Relaxed point defects in CdTe (F-43m)

Each is one defect in a periodic cell, named by the atoms that it adds and removes. Nearby atoms may have rearranged, and its site needn't be the most stable one. Unless it was free, the lattice is the bulk crystal's, which may come from another functional.

Te in place of one Cd atom (Cd63Te65, charge +2), relaxed in r2SCAN+rVV10:
128
Lattice="-13.0402 0 13.0402 0 13.0402 13.0402 -13.0402 13.0402 0" pbc="T T T"
Cd -6.516 6.517 0.013
Cd -3.345 3.337 0.104
Cd -9.711 9.716 0.055
Cd -6.548 3.292 3.282
Cd -0.111 3.331 3.341
Cd -9.771 6.519 3.269
Cd -3.282 6.551 3.284
Cd -12.987 9.716 3.33
Cd -6.501 9.769 3.28
Cd -9.729 12.952 3.313
Cd -3.364 0.088 3.364
Te -4.892 4.896 4.896
Te -8.149 8.152 4.891
Te -11.418 11.407 4.919
Te -14.679 14.665 4.938
Cd -6.519 0.021 6.52
Cd -9.757 3.291 6.492
Cd -13.027 6.516 6.525
Cd -6.517 6.533 6.523
Cd -0.009 6.513 6.516
Cd -16.298 9.781 6.544
Cd -9.762 9.769 6.539
Cd -3.268 9.772 6.511
Cd -6.523 13.03 6.517
Cd -9.787 16.291 6.537
Cd -3.28 3.292 6.552
Cd -13.038 13.04 6.572
Te -8.143 4.895 8.149
Te -11.417 8.152 8.152
Te -4.884 8.153 8.155
Te -14.674 11.405 8.163
Te -8.149 11.416 8.156
Te -17.926 14.666 8.155
Te -11.408 14.672 8.165
Te -14.662 17.934 8.161
Cd -9.674 0.09 9.676
Cd -12.935 3.336 9.697
Cd -0.04 9.715 9.717
Cd -3.315 12.96 9.725
Cd -6.489 3.292 9.762
Cd -16.294 6.536 9.786
Cd -3.263 6.522 9.777
Cd -9.755 6.55 9.759
Cd -19.536 9.781 9.784
Cd -13.033 9.79 9.786
Cd -6.53 9.772 9.77
Cd -9.788 13.033 9.788
Cd -16.293 13.05 9.788
Cd -13.047 16.298 9.79
Cd -6.54 16.291 9.783
Cd -9.779 19.535 9.783
Te -11.41 4.929 11.411
Te -14.675 8.161 11.406
Te -8.146 8.152 11.419
Te -17.918 11.406 11.407
Te -11.412 11.409 11.415
Te -4.91 11.412 11.425
Te -21.143 14.667 11.406
Te -14.666 14.665 11.414
Te -8.163 14.672 11.41
Te -17.918 17.935 11.419
Te -11.408 17.921 11.411
Te -14.656 21.183 11.421
Cd -9.702 3.332 12.935
Cd -6.524 6.514 13.031
Cd -13.04 6.579 13.04
Cd -3.322 9.718 12.993
Cd -16.294 9.79 13.048
Cd -9.784 9.788 13.034
Cd -19.509 13.04 13.044
Cd -13.04 13.042 13.041
Cd -6.571 13.04 13.039
Cd -16.29 16.298 13.034
Cd -9.789 16.298 13.049
Cd -13.038 19.527 13.043
Te -13.045 26.059 13.034
Te -14.67 4.93 14.669
Te -17.929 8.153 14.664
Te -11.405 8.161 14.675
Te -21.162 11.408 14.664
Te -14.665 11.409 14.669
Te -8.161 11.404 14.676
Te -24.416 14.735 14.707
Te -17.914 14.672 14.673
Te -11.412 14.665 14.669
Te -4.934 14.667 14.679
Te -21.195 17.918 14.683
Te -14.67 17.921 14.673
Te -8.158 17.934 14.665
Te -17.942 21.173 14.69
Te -11.415 21.181 14.666
Te -14.796 24.377 14.802
Cd -9.788 6.532 16.292
Cd -13.046 9.788 16.297
Cd -6.544 9.778 16.297
Cd -16.292 13.033 16.294
Cd -9.786 13.049 16.295
Cd -19.543 16.291 16.294
Cd -13.032 16.297 16.292
Cd -16.299 19.537 16.299
Te -14.661 8.152 17.934
Te -17.924 11.415 17.933
Te -11.404 11.404 17.92
Te -21.199 14.674 17.921
Te -14.67 14.671 17.918
Te -8.152 14.665 17.928
Te -24.438 17.917 17.925
Te -17.935 17.921 17.933
Te -11.415 17.934 17.923
Te -21.191 21.174 17.928
Te -14.689 21.173 17.945
Te -17.95 24.42 17.95
Cd -9.781 9.779 19.535
Cd -13.042 13.039 19.512
Cd -16.296 16.292 19.54
Cd -19.56 19.556 19.56
Te -11.401 14.667 21.146
Te -14.653 11.41 21.173
Te -17.926 14.675 21.192
Te -21.187 17.92 21.185
Te -14.684 17.922 21.192
Te -24.426 21.17 21.176
Te -17.93 21.178 21.192
Te -21.169 24.42 21.17
Te -24.316 24.378 24.324
Te -14.713 14.747 24.408
Te -17.93 17.923 24.435
Te -21.176 21.174 24.432

One Cd vacancy (Cd63Te64, charge -2), relaxed in r2SCAN+rVV10:
127
Lattice="-13.0402 0 13.0402 0 13.0402 13.0402 -13.0402 13.0402 0" pbc="T T T"
Te -11.417 11.41 4.842
Te -4.892 4.891 4.893
Te -8.152 8.152 4.887
Te -14.671 14.672 4.85
Cd -6.518 6.533 6.521
Cd -9.805 9.812 6.489
Cd -13.043 13.042 6.459
Cd -16.276 16.286 6.495
Te -8.147 4.892 8.147
Te -11.4 8.148 8.145
Te -14.668 11.411 8.138
Te -8.149 11.401 8.144
Te -17.931 14.68 8.147
Te -11.416 14.66 8.139
Te -14.677 17.936 8.149
Te -4.886 8.156 8.154
Cd -9.798 6.502 9.799
Cd -13.047 9.773 9.771
Cd -6.491 9.816 9.803
Cd -16.31 13.035 9.771
Cd -9.773 13.046 9.771
Cd -19.583 16.287 9.802
Cd -13.036 16.309 9.77
Cd -16.274 19.598 9.806
Te -11.407 4.855 11.409
Te -14.666 8.136 11.415
Te -8.144 8.149 11.4
Te -17.943 11.411 11.414
Te -11.408 11.402 11.406
Te -4.844 11.416 11.411
Te -21.228 14.671 11.408
Te -14.675 14.668 11.406
Te -8.141 14.662 11.415
Te -17.93 17.936 11.402
Te -11.417 17.938 11.415
Te -14.668 21.24 11.413
Cd -13.042 6.463 13.041
Cd -16.309 9.773 13.034
Cd -9.773 9.772 13.045
Cd -19.622 13.041 13.039
Cd -13.042 13.04 13.039
Cd -6.461 13.043 13.041
Cd -16.31 16.309 13.045
Cd -9.773 16.31 13.035
Cd -13.04 19.625 13.04
Cd -22.938 16.19 13.14
Cd -19.575 19.552 13.053
Cd -16.222 22.914 13.149
Te -24.663 14.47 14.456
Te -14.507 24.616 14.502
Te -21.219 17.898 14.644
Te -14.673 4.852 14.673
Te -17.934 8.148 14.681
Te -11.415 8.136 14.665
Te -21.238 11.412 14.667
Te -14.674 11.402 14.673
Te -8.141 11.412 14.664
Te -17.941 14.66 14.664
Te -11.408 14.667 14.672
Te -4.849 14.669 14.674
Te -14.665 17.938 14.663
Te -8.148 17.932 14.678
Te -17.93 21.184 14.655
Te -11.41 21.236 14.667
Cd -22.949 13.151 16.176
Cd -25.977 16.191 16.181
Cd -13.153 22.908 16.213
Cd -16.212 25.981 16.215
Cd -16.28 6.501 16.282
Cd -19.59 9.812 16.276
Cd -13.035 9.773 16.308
Cd -16.309 13.046 16.308
Cd -9.772 13.036 16.308
Cd -19.59 16.293 16.297
Cd -13.046 16.31 16.307
Cd -6.495 16.285 16.279
Cd -22.824 19.535 16.296
Cd -16.307 19.568 16.304
Cd -9.804 19.593 16.276
Cd -19.549 22.817 16.302
Te -14.68 8.148 17.936
Te -17.935 11.401 17.933
Te -11.416 11.413 17.941
Te -21.222 14.633 17.9
Te -14.665 14.662 17.94
Te -8.148 14.678 17.932
Te -24.476 17.899 17.902
Te -17.935 17.909 17.925
Te -11.402 17.933 17.932
Te -21.197 21.179 17.924
Te -14.656 21.183 17.928
Te -17.927 24.46 17.926
Cd -22.823 16.294 19.532
Cd -26.066 19.553 19.547
Cd -16.304 22.816 19.546
Cd -16.275 9.815 19.59
Cd -13.038 13.045 19.621
Cd -19.567 13.061 19.554
Cd -16.302 16.3 19.58
Cd -9.801 16.286 19.585
Cd -19.562 19.553 19.558
Cd -13.053 19.554 19.571
Cd -22.819 22.816 19.572
Cd -19.558 26.076 19.559
Te -14.667 11.415 21.238
Te -17.914 14.639 21.206
Te -11.407 14.672 21.232
Te -21.193 17.909 21.186
Te -14.646 17.901 21.212
Te -24.466 21.186 21.192
Te -17.925 21.178 21.193
Te -21.19 24.46 21.189
Cd -19.539 16.299 22.819
Cd -16.298 19.535 22.823
Cd -22.816 19.568 22.812
Cd -19.572 22.816 22.815
Cd -16.187 13.162 22.931
Cd -13.142 16.196 22.937
Cd -25.97 22.916 22.905
Cd -22.901 25.982 22.903
Te -17.906 17.897 24.475
Te -21.187 21.181 24.462
Te -24.61 24.618 24.614
Te -14.461 14.463 24.656
Cd -16.183 16.19 25.98
Cd -22.897 22.908 25.967
Cd -19.546 19.551 26.068
